Relaxed crystal structures

Sr2SF2 (P-3m1), relaxed in r2SCAN:
{"group": "P-3m1", "cell": {"a": 4.163, "c": 6.891}, "sites": [["Sr", "2d", "1/3", "2/3", 0.2573], ["S", "1a", 0, 0, 0], ["F", "2d", "1/3", "2/3", 0.6189]]}

SrSCl (Immm), relaxed in r2SCAN:
{"group": "Immm", "cell": {"a": 4.23, "b": 5.608, "c": 14.013}, "sites": [["Sr", "4i", 0, 0, 0.362], ["S", "4g", 0, 0.3094, 0], ["Cl", "4j", 0.5, 0, 0.2153]]}

SrSCl (Cmce), relaxed in r2SCAN:
{"group": "Cmce", "cell": {"a": 14.704, "b": 6.554, "c": 6.546}, "sites": [["Sr", "8d", 0.1283, 0, 0], ["S", "8f", 0, 0.1153, 0.3847], ["Cl", "8e", 0.25, 0.2581, 0.25]]}

Rb2SrBr4 (Pbam), relaxed in r2SCAN:
{"group": "Pbam", "cell": {"a": 8.519, "b": 13.759, "c": 4.753}, "sites": [["Rb", "4g", 0.0798, 0.3186, 0], ["Sr", "2b", 0, 0, 0.5], ["Br", "4g", 0.2223, 0.0503, 0], ["Br", "4h", 0.136, 0.7983, 0.5]]}

Rb2SrBr4 (Cmce), relaxed in r2SCAN:
{"group": "Cmce", "cell": {"a": 8.026, "b": 17.1, "c": 8.649}, "sites": [["Sr", "4a", 0, 0, 0], ["Rb", "8f", 0, 0.3583, 0.0281], ["Br", "8e", 0.25, 0.0317, 0.25], ["Br", "8f", 0, 0.1703, 0.9169]]}
